Relaxed structures from a DFT study of atomic H adsorbed on Si-terminated C54-TiSi2(111) precovered with 3.7 N(CH3)2 per nm²

They can include metastable forms and reference structures, such as a clean host or a free molecule. Learned potentials proposed many of the starting structures, and made any amorphous part.

A slab (C10H31N5Si48Ti24), relaxed in rev-vdW-DF2 with the first 30 atoms held:
118
Lattice="11.8869 0 0 -3.2621 11.4608 0 0 0 25" pbc="T T F"
Si 0.07 2.651 6
Si 6.014 2.651 6
Si 2.945 6.471 6
Si 8.889 6.471 6
Si -0.123 10.292 6
Si 5.82 10.292 6
Si 3.042 1.896 6.934
Si 8.986 1.896 6.934
Si -0.026 5.716 6.934
Si 5.917 5.716 6.934
Si 2.849 9.536 6.934
Si 8.792 9.536 6.934
Ti 5.072 0.384 7.256
Ti 11.016 0.384 7.256
Ti 2.004 4.204 7.256
Ti 7.947 4.204 7.256
Ti -1.065 8.024 7.256
Ti 4.879 8.024 7.256
Ti -0.968 3.448 8.19
Ti 4.975 3.448 8.19
Ti 1.907 7.269 8.19
Ti 7.85 7.269 8.19
Ti -1.162 11.089 8.19
Ti 4.782 11.089 8.19
Si 1.062 1.936 8.512
Si 7.005 1.936 8.512
Si 3.937 5.757 8.512
Si 9.88 5.757 8.512
Si 0.868 9.577 8.512
Si 6.812 9.577 8.512
Si 3.986 1.196 9.445
Si 0.931 5.029 9.448
Si 6.861 5.02 9.45
Si 3.794 8.846 9.447
Si 9.928 1.206 9.453
Si -2.154 8.831 9.455
Si 2.927 3.457 9.705
Si 8.855 3.456 9.732
Si -0.146 7.27 9.737
Si 5.794 7.267 9.724
Si 2.729 11.099 9.735
Si 8.675 11.083 9.704
Si -0.037 2.695 10.539
Si 5.898 2.713 10.553
Si 2.855 6.541 10.609
Si 8.77 6.547 10.569
Si 5.694 10.322 10.575
Si -0.243 10.367 10.553
Ti 1.986 1.183 11.095
Ti 7.921 1.159 11.107
Ti -1.079 4.991 11.12
Ti 4.877 5.009 11.138
Ti 1.772 8.835 11.081
Ti 7.735 8.844 11.162
Ti 10.918 0.38 11.867
Ti 1.923 4.233 11.876
Ti 4.753 8.018 11.906
Ti 4.977 0.385 11.996
Ti 7.856 4.207 12
Ti -1.131 8.011 12.002
Si 9.831 2.667 12.137
Si 3.926 2.734 12.181
Si 0.931 6.516 12.171
Si 6.802 6.565 12.244
Si 3.768 10.334 12.184
Si -2.192 10.377 12.19
Si 6.24 2.394 12.909
Si 0.258 2.576 12.898
Si 9.134 6.198 12.918
Si 0.127 10.01 12.899
Si 6.062 10.108 13.115
Si 3.305 6.031 13.234
H 3.584 7.603 13.357
N 7.174 3.365 14.125
N -1.892 7.244 14.122
N 0.891 11.126 14.104
H 2.523 1.025 14.22
H 8.424 8.657 14.323
H 8.543 1.752 14.38
H 5.689 4.845 14.414
H -0.433 5.725 14.454
H 2.401 9.693 14.513
H 8.132 11.286 14.645
C 3.297 0.591 14.866
C 8.131 2.598 14.947
H 2.173 4.088 14.884
C 9.207 8.187 14.931
N 6.267 10.32 14.854
C 6.463 4.32 14.984
N 3.448 5.76 14.957
C -0.917 6.552 14.992
C 1.86 10.502 15.022
H 3.912 1.413 15.272
H 8.966 3.252 15.257
H -0.135 7.262 15.313
H 4.859 7.275 15.298
H -2.018 8.976 15.329
H 7.176 5.063 15.383
H 4.45 9.421 15.382
C 7.362 11.094 15.412
H 2.593 11.255 15.358
C 2.742 4.682 15.618
H 2.809 0.064 15.708
H 10.283 0.614 15.801
H 5.989 3.798 15.838
H 8.729 7.666 15.784
H 7.629 2.208 15.853
H -1.423 6.147 15.89
C 4.195 6.607 15.862
C 5.282 9.959 15.851
H 1.345 10.085 15.91
H 3.443 4.001 16.142
H 7.839 10.55 16.251
H 2.027 5.071 16.37
H 4.874 10.856 16.361
H 4.824 6 16.542
H 3.529 7.226 16.498
H 5.723 9.308 16.633

A slab (C10H31N5Si48Ti24), relaxed in rev-vdW-DF2 with the first 30 atoms held:
118
Lattice="11.8869 0 0 -3.2621 11.4608 0 0 0 25" pbc="T T F"
Si 0.07 2.651 6
Si 6.014 2.651 6
Si 2.945 6.471 6
Si 8.889 6.471 6
Si -0.123 10.292 6
Si 5.82 10.292 6
Si 3.042 1.896 6.934
Si 8.986 1.896 6.934
Si -0.026 5.716 6.934
Si 5.917 5.716 6.934
Si 2.849 9.536 6.934
Si 8.792 9.536 6.934
Ti 5.072 0.384 7.256
Ti 11.016 0.384 7.256
Ti 2.004 4.204 7.256
Ti 7.947 4.204 7.256
Ti -1.065 8.024 7.256
Ti 4.879 8.024 7.256
Ti -0.968 3.448 8.19
Ti 4.975 3.448 8.19
Ti 1.907 7.269 8.19
Ti 7.85 7.269 8.19
Ti -1.162 11.089 8.19
Ti 4.782 11.089 8.19
Si 1.062 1.936 8.512
Si 7.005 1.936 8.512
Si 3.937 5.757 8.512
Si 9.88 5.757 8.512
Si 0.868 9.577 8.512
Si 6.812 9.577 8.512
Si 3.993 1.208 9.45
Si 0.917 5.015 9.446
Si -2.138 8.852 9.449
Si 9.928 1.191 9.452
Si 6.857 5.025 9.455
Si 3.789 8.841 9.452
Si 8.869 3.445 9.713
Si 2.923 3.458 9.734
Si -0.145 7.277 9.701
Si 5.789 7.277 9.734
Si 2.728 11.089 9.727
Si 8.67 11.091 9.731
Si 8.778 6.51 10.546
Si -0.056 2.722 10.556
Si 5.895 2.684 10.579
Si 2.838 6.536 10.552
Si -0.208 10.363 10.608
Si 5.703 10.361 10.565
Ti 1.961 1.192 11.07
Ti 7.935 1.193 11.146
Ti -1.08 5 11.101
Ti 4.851 4.982 11.117
Ti 7.739 8.809 11.113
Ti 1.803 8.825 11.158
Ti 4.95 0.379 11.903
Ti 7.829 4.194 11.881
Ti -1.149 8.045 11.873
Ti 10.955 0.375 11.999
Ti 1.924 4.205 12
Ti 4.789 8.037 12.001
Si 6.764 6.496 12.142
Si 3.973 2.684 12.179
Si 9.887 2.744 12.212
Si 0.857 6.54 12.158
Si -2.139 10.333 12.155
Si 3.737 10.394 12.242
Si 0.334 2.374 12.904
Si 3.162 6.243 12.917
Si 9.08 6.386 12.91
Si 6.066 10.034 12.916
Si 6.29 2.442 13.134
Si 0.204 9.839 13.251
H 0.495 11.395 13.378
N 1.145 3.463 14.111
N 4.084 7.231 14.13
N 6.96 11.057 14.117
H -0.465 4.84 14.272
H 8.686 1.046 14.365
H 5.459 5.626 14.4
H 2.61 8.737 14.414
H 8.396 9.509 14.419
H 2.667 2.026 14.473
H -0.011 7.482 14.775
C 9.469 0.548 14.95
N 6.533 2.39 14.873
H 7.665 4.165 14.882
C 0.311 4.385 14.901
C 2.131 2.823 15.004
C 5.042 6.474 14.961
C 3.378 8.2 14.983
N 0.22 9.565 14.99
C 7.93 10.338 14.969
H 5.599 0.536 15.126
H 10.157 1.317 15.345
H 2.871 3.571 15.341
H 0.944 5.188 15.317
H 5.875 7.132 15.267
H 8.726 11.033 15.291
H 4.097 8.938 15.379
H 3.498 0.141 15.519
C -0.141 8.268 15.534
C 7.257 3.423 15.587
C 5.991 1.363 15.734
H -0.175 3.85 15.739
H 9.001 0.026 15.806
H 2.897 7.687 15.838
H 1.629 2.39 15.891
H 4.541 6.087 15.869
H -1.2 8.24 15.867
H 7.427 9.932 15.868
C 0.088 10.618 15.978
H 8.104 2.997 16.162
H 6.603 3.957 16.307
H 6.775 0.952 16.402
H 5.176 1.746 16.383
H 0.493 8.022 16.407
H -0.921 10.606 16.44
H 0.826 10.499 16.796

A slab (C10H31N5Si48Ti24), relaxed in rev-vdW-DF2 with the first 30 atoms held:
118
Lattice="11.8869 0 0 -3.2621 11.4608 0 0 0 25" pbc="T T F"
Si 0.07 2.651 6
Si 6.014 2.651 6
Si 2.945 6.471 6
Si 8.889 6.471 6
Si -0.123 10.292 6
Si 5.82 10.292 6
Si 3.042 1.896 6.934
Si 8.986 1.896 6.934
Si -0.026 5.716 6.934
Si 5.917 5.716 6.934
Si 2.849 9.536 6.934
Si 8.792 9.536 6.934
Ti 5.072 0.384 7.256
Ti 11.016 0.384 7.256
Ti 2.004 4.204 7.256
Ti 7.947 4.204 7.256
Ti -1.065 8.024 7.256
Ti 4.879 8.024 7.256
Ti -0.968 3.448 8.19
Ti 4.975 3.448 8.19
Ti 1.907 7.269 8.19
Ti 7.85 7.269 8.19
Ti -1.162 11.089 8.19
Ti 4.782 11.089 8.19
Si 1.062 1.936 8.512
Si 7.005 1.936 8.512
Si 3.937 5.757 8.512
Si 9.88 5.757 8.512
Si 0.868 9.577 8.512
Si 6.812 9.577 8.512
Si 9.921 1.186 9.444
Si 6.849 5.025 9.441
Si -2.127 8.85 9.436
Si 4.006 1.209 9.456
Si 0.916 5.007 9.454
Si 3.818 8.845 9.459
Si 2.921 3.45 9.739
Si 8.865 3.454 9.717
Si -0.141 7.254 9.696
Si 2.748 11.08 9.721
Si 8.653 11.091 9.725
Si 5.808 7.293 9.756
Si -0.221 10.349 10.537
Si -0.067 2.711 10.561
Si 5.897 2.714 10.582
Si 8.763 6.492 10.565
Si 2.851 6.552 10.554
Si 5.737 10.348 10.723
Ti 1.984 1.177 11.129
Ti 7.92 1.2 11.068
Ti -1.075 5.021 11.146
Ti 4.86 5.013 11.124
Ti 1.789 8.818 11.078
Ti 7.781 8.795 11.068
Ti 4.998 0.418 11.875
Ti 7.807 4.195 11.897
Ti -1.16 8.029 11.854
Ti 10.858 0.341 12.017
Ti 1.912 4.192 12
Ti 4.788 8.062 12.016
Si -2.255 10.305 12.147
Si 3.982 2.699 12.184
Si 9.852 2.745 12.233
Si 6.841 6.521 12.205
Si 0.873 6.563 12.179
Si 3.748 10.38 12.156
Si 0.287 2.377 12.901
Si 3.173 6.208 12.903
Si 0.059 10.222 12.895
Si 9.122 6.332 13.098
Si 6.244 2.51 13.191
Si 6.553 9.435 13.363
H 8.115 0.41 13.995
N 6.86 11.16 14.039
N 1.142 3.441 14.104
N 3.921 7.271 14.146
H 2.335 8.681 14.246
H -0.444 4.84 14.298
H 2.591 1.923 14.452
H 5.383 5.785 14.542
H 7.29 8.735 14.495
H -0.671 7.479 14.617
C 8.982 0.39 14.664
H 8.83 10.621 14.685
H 4.722 0.742 14.849
N 9.348 6.519 14.833
H 9.264 1.432 14.894
N 6.231 2.209 14.922
C 0.345 4.383 14.907
C 3.081 8.214 14.902
C 2.121 2.764 14.978
C 4.851 6.592 15.066
C 7.94 11.146 15.055
H 11.486 0.724 15.298
H 2.914 3.474 15.276
H 7.834 3.511 15.275
H 0.999 5.183 15.298
H 3.715 9.01 15.329
H 7.51 5.667 15.359
C -1.46 7.324 15.374
H 5.59 7.314 15.448
C 5.385 1.234 15.579
H 5.43 11.345 15.608
H 2.559 7.693 15.728
H -1.815 8.323 15.7
C 7.091 2.928 15.838
H -0.125 3.863 15.764
C 8.351 6.188 15.829
H 1.624 2.382 15.891
H 4.3 6.157 15.923
H 7.593 10.647 15.98
H 5.989 0.442 16.068
H -1.001 6.826 16.251
H 7.962 7.1 16.324
H 4.756 1.705 16.361
H 7.634 2.233 16.508
H 6.516 3.623 16.484
H 8.775 5.531 16.616

A slab (C10H31N5Si48Ti24), relaxed in rev-vdW-DF2 with the first 30 atoms held:
118
Lattice="11.8869 0 0 -3.2621 11.4608 0 0 0 25" pbc="T T F"
Si 0.07 2.651 6
Si 6.014 2.651 6
Si 2.945 6.471 6
Si 8.889 6.471 6
Si -0.123 10.292 6
Si 5.82 10.292 6
Si 3.042 1.896 6.934
Si 8.986 1.896 6.934
Si -0.026 5.716 6.934
Si 5.917 5.716 6.934
Si 2.849 9.536 6.934
Si 8.792 9.536 6.934
Ti 5.072 0.384 7.256
Ti 11.016 0.384 7.256
Ti 2.004 4.204 7.256
Ti 7.947 4.204 7.256
Ti -1.065 8.024 7.256
Ti 4.879 8.024 7.256
Ti -0.968 3.448 8.19
Ti 4.975 3.448 8.19
Ti 1.907 7.269 8.19
Ti 7.85 7.269 8.19
Ti -1.162 11.089 8.19
Ti 4.782 11.089 8.19
Si 1.062 1.936 8.512
Si 7.005 1.936 8.512
Si 3.937 5.757 8.512
Si 9.88 5.757 8.512
Si 0.868 9.577 8.512
Si 6.812 9.577 8.512
Si 3.993 1.215 9.446
Si 6.878 5.024 9.43
Si 3.786 8.823 9.438
Si 9.93 1.195 9.455
Si 0.937 5.02 9.468
Si -2.144 8.845 9.46
Si 8.868 3.446 9.716
Si -0.133 7.254 9.712
Si 5.788 7.272 9.729
Si 2.736 11.092 9.708
Si 8.661 11.094 9.734
Si 2.935 3.467 9.756
Si 5.681 10.348 10.549
Si -0.23 10.358 10.526
Si -0.038 2.736 10.565
Si 5.905 2.686 10.582
Si 8.767 6.516 10.57
Si 2.868 6.526 10.703
Ti 1.784 8.829 11.044
Ti 1.991 1.188 11.132
Ti 7.942 1.186 11.135
Ti -1.097 5.022 11.136
Ti 4.907 4.994 11.071
Ti 7.716 8.803 11.114
Ti 4.975 0.415 11.869
Ti 7.817 4.186 11.889
Ti -1.154 8.023 11.874
Ti 10.912 0.389 11.998
Ti 1.936 4.234 12.016
Ti 4.718 7.979 12.014
Si 0.881 6.541 12.136
Si -2.263 10.313 12.136
Si 4 2.713 12.202
Si 9.876 2.755 12.228
Si 6.839 6.495 12.187
Si 3.716 10.385 12.214
Si 0.306 2.397 12.912
Si 6.033 10.019 12.883
Si 0.057 10.203 12.879
Si 9.112 6.326 13.111
Si 6.275 2.474 13.178
Si 3.657 5.669 13.361
N 3.888 7.414 14.027
H 1.865 8.079 13.95
N 1.126 3.415 14.15
N 6.911 11.041 14.103
H 8.601 0.985 14.33
H -0.431 4.844 14.321
H 8.338 9.493 14.419
H 2.557 1.879 14.483
H 4.403 4.999 14.509
C 2.724 8.084 14.633
H 5.877 6.989 14.67
H -0.745 7.455 14.706
H 4.734 0.729 14.825
C 9.391 0.514 14.927
N 6.298 2.136 14.901
C 0.333 4.364 14.945
N 9.271 6.494 14.856
H 2.972 9.136 14.859
C 2.077 2.704 15.027
C 4.959 7.452 15.049
C 7.881 10.332 14.962
H 10.052 1.303 15.328
H 7.936 3.393 15.26
H 7.434 5.59 15.313
H 5.179 8.504 15.306
H 8.683 11.023 15.275
H 2.862 3.398 15.372
H 0.995 5.144 15.357
C -1.529 7.247 15.454
C 5.418 1.19 15.555
H 2.432 7.577 15.574
C 7.177 2.827 15.82
H -0.17 3.845 15.785
C 8.255 6.116 15.817
H 5.662 11.443 15.779
H 1.551 2.291 15.909
H -1.874 8.22 15.861
H 7.378 9.938 15.866
H 5.995 0.373 16.035
H 4.646 6.921 15.968
H 4.811 1.68 16.343
H -1.069 6.682 16.288
H 7.838 7.005 16.334
H 7.699 2.11 16.485
H 6.62 3.532 16.47
H 8.671 5.447 16.595

A slab (C10H31N5Si48Ti24), relaxed in rev-vdW-DF2 with the first 30 atoms held:
118
Lattice="11.8869 0 0 -3.2621 11.4608 0 0 0 25" pbc="T T F"
Si 0.07 2.651 6
Si 6.014 2.651 6
Si 2.945 6.471 6
Si 8.889 6.471 6
Si -0.123 10.292 6
Si 5.82 10.292 6
Si 3.042 1.896 6.934
Si 8.986 1.896 6.934
Si -0.026 5.716 6.934
Si 5.917 5.716 6.934
Si 2.849 9.536 6.934
Si 8.792 9.536 6.934
Ti 5.072 0.384 7.256
Ti 11.016 0.384 7.256
Ti 2.004 4.204 7.256
Ti 7.947 4.204 7.256
Ti -1.065 8.024 7.256
Ti 4.879 8.024 7.256
Ti -0.968 3.448 8.19
Ti 4.975 3.448 8.19
Ti 1.907 7.269 8.19
Ti 7.85 7.269 8.19
Ti -1.162 11.089 8.19
Ti 4.782 11.089 8.19
Si 1.062 1.936 8.512
Si 7.005 1.936 8.512
Si 3.937 5.757 8.512
Si 9.88 5.757 8.512
Si 0.868 9.577 8.512
Si 6.812 9.577 8.512
Si 3.985 1.198 9.444
Si 0.926 5.034 9.45
Si -2.147 8.838 9.442
Si 3.78 8.852 9.436
Si 9.929 1.207 9.456
Si 6.862 5.021 9.457
Si 2.921 3.449 9.704
Si 8.861 3.457 9.741
Si -0.139 7.28 9.741
Si 5.769 7.275 9.72
Si 2.729 11.104 9.74
Si 8.676 11.086 9.7
Si -0.038 2.702 10.534
Si 8.798 6.54 10.541
Si 5.901 2.71 10.556
Si 2.844 6.527 10.604
Si 5.708 10.317 10.576
Si -0.23 10.371 10.561
Ti 1.991 1.188 11.091
Ti 7.924 1.153 11.12
Ti -1.074 4.995 11.139
Ti 4.859 4.983 11.091
Ti 1.787 8.821 11.117
Ti 7.771 8.836 11.135
Ti 10.916 0.384 11.865
Ti 1.91 4.234 11.869
Ti 4.972 0.39 11.999
Ti 7.843 4.229 11.999
Ti -1.146 8.025 11.999
Ti 4.764 7.992 11.965
Si 9.812 2.676 12.152
Si 3.923 2.754 12.194
Si 0.919 6.517 12.202
Si 6.745 6.564 12.233
Si 3.769 10.319 12.189
Si -2.195 10.394 12.197
Si 6.246 2.388 12.901
Si 0.24 2.569 12.891
Si 9.088 6.264 12.903
Si 0.12 10.012 12.912
Si 6.026 10.229 13.143
Si 3.173 6.322 13.223
H 5.763 7.295 13.415
N 7.104 3.431 14.109
N -1.931 7.282 14.126
N 0.884 11.14 14.105
H 2.514 1.037 14.218
H 5.504 4.809 14.315
H 8.399 8.715 14.307
H 8.553 1.906 14.449
H -0.506 5.742 14.466
H 2.391 9.704 14.52
H 8.037 11.382 14.729
H 1.659 4.469 14.771
C 3.29 0.607 14.864
C 6.304 4.362 14.919
N 3.167 5.933 14.94
C 9.173 8.238 14.924
N 6.207 10.345 14.89
C 8.075 2.74 14.982
C -0.972 6.58 15.001
C 1.857 10.521 15.024
H 3.903 1.432 15.267
H 8.861 3.446 15.302
H 6.949 5.168 15.31
H -0.175 7.275 15.319
H -2.05 9.025 15.321
H 2.594 11.276 15.348
H 4.74 7.233 15.416
H 4.424 9.357 15.361
C 2.325 4.912 15.529
C 7.284 11.113 15.488
H 2.804 0.083 15.71
H 5.846 3.834 15.778
H 8.684 7.727 15.776
H 10.176 0.593 15.945
H 7.567 2.34 15.881
H -1.485 6.189 15.901
C 4.002 6.599 15.92
C 5.24 9.889 15.864
H 1.346 10.115 15.919
H 2.931 4.09 15.963
H 1.697 5.329 16.343
H 7.788 10.532 16.285
H 4.808 10.739 16.433
H 4.546 5.863 16.544
H 3.402 7.229 16.609
H 5.703 9.202 16.6

A slab (C10H30N5Si48Ti24), relaxed in rev-vdW-DF2 with the first 30 atoms held:
117
Lattice="11.8869 0 0 -3.2621 11.4608 0 0 0 25" pbc="T T F"
Si 0.07 2.651 6
Si 6.014 2.651 6
Si 2.945 6.471 6
Si 8.889 6.471 6
Si -0.123 10.292 6
Si 5.82 10.292 6
Si 3.042 1.896 6.934
Si 8.986 1.896 6.934
Si -0.026 5.716 6.934
Si 5.917 5.716 6.934
Si 2.849 9.536 6.934
Si 8.792 9.536 6.934
Ti 5.072 0.384 7.256
Ti 11.016 0.384 7.256
Ti 2.004 4.204 7.256
Ti 7.947 4.204 7.256
Ti -1.065 8.024 7.256
Ti 4.879 8.024 7.256
Ti -0.968 3.448 8.19
Ti 4.975 3.448 8.19
Ti 1.907 7.269 8.19
Ti 7.85 7.269 8.19
Ti -1.162 11.089 8.19
Ti 4.782 11.089 8.19
Si 1.062 1.936 8.512
Si 7.005 1.936 8.512
Si 3.937 5.757 8.512
Si 9.88 5.757 8.512
Si 0.868 9.577 8.512
Si 6.812 9.577 8.512
Si 3.99 1.197 9.445
Si 0.931 5.033 9.449
Si 3.788 8.843 9.446
Si 9.93 1.209 9.454
Si 6.86 5.022 9.453
Si -2.153 8.835 9.453
Si 2.928 3.453 9.71
Si 8.856 3.458 9.735
Si -0.145 7.277 9.74
Si 5.797 7.278 9.723
Si 2.729 11.099 9.74
Si 8.676 11.085 9.703
Si -0.03 2.702 10.538
Si 5.893 2.724 10.562
Si 2.837 6.522 10.588
Si 8.768 6.546 10.57
Si 5.697 10.329 10.575
Si -0.23 10.364 10.561
Ti 1.997 1.185 11.095
Ti 7.923 1.164 11.112
Ti -1.074 4.996 11.125
Ti 4.87 5.016 11.135
Ti 1.795 8.822 11.119
Ti 7.741 8.85 11.151
Ti 10.916 0.387 11.868
Ti 1.916 4.233 11.872
Ti 4.748 8.012 11.903
Ti 4.968 0.386 12
Ti 7.844 4.211 12.001
Ti -1.147 8.014 12.005
Si 9.824 2.675 12.145
Si 3.931 2.755 12.207
Si 0.927 6.518 12.194
Si 6.805 6.58 12.234
Si 3.774 10.33 12.201
Si -2.194 10.385 12.188
Si 6.253 2.368 12.908
Si 0.252 2.569 12.898
Si 9.131 6.195 12.919
Si 0.119 10.005 12.913
Si 6.051 10.163 13.124
Si 3.199 6.3 13.192
N 7.11 3.412 14.116
N -1.91 7.257 14.121
N 0.885 11.129 14.11
H 2.516 1.027 14.226
H 5.523 4.804 14.329
H 8.39 8.655 14.308
H 8.566 1.893 14.443
H -0.448 5.75 14.467
H 2.391 9.69 14.52
H 8.126 11.301 14.666
C 3.291 0.593 14.872
C 6.314 4.342 14.932
H 1.707 4.512 14.85
N 3.225 5.968 14.919
C 9.176 8.198 14.921
N 6.26 10.336 14.866
C 8.085 2.721 14.983
C -0.933 6.581 14.998
C 1.856 10.505 15.027
H 3.905 1.416 15.278
H 8.869 3.429 15.304
H 6.967 5.139 15.33
H -0.151 7.296 15.31
H 4.839 7.259 15.262
H -2.058 8.996 15.314
H 4.443 9.433 15.379
C 7.356 11.102 15.431
H 2.592 11.258 15.357
C 2.381 4.993 15.577
H 2.804 0.067 15.715
H 10.279 0.619 15.829
H 5.849 3.81 15.785
C 4.099 6.675 15.83
H 8.702 7.678 15.776
H 7.581 2.315 15.882
H -1.435 6.183 15.901
C 5.277 9.959 15.857
H 1.342 10.093 15.918
H 2.986 4.194 16.053
H 7.832 10.549 16.264
H 1.763 5.461 16.371
H 4.873 10.848 16.386
H 4.646 5.97 16.486
H 3.537 7.367 16.491
H 5.716 9.291 16.625
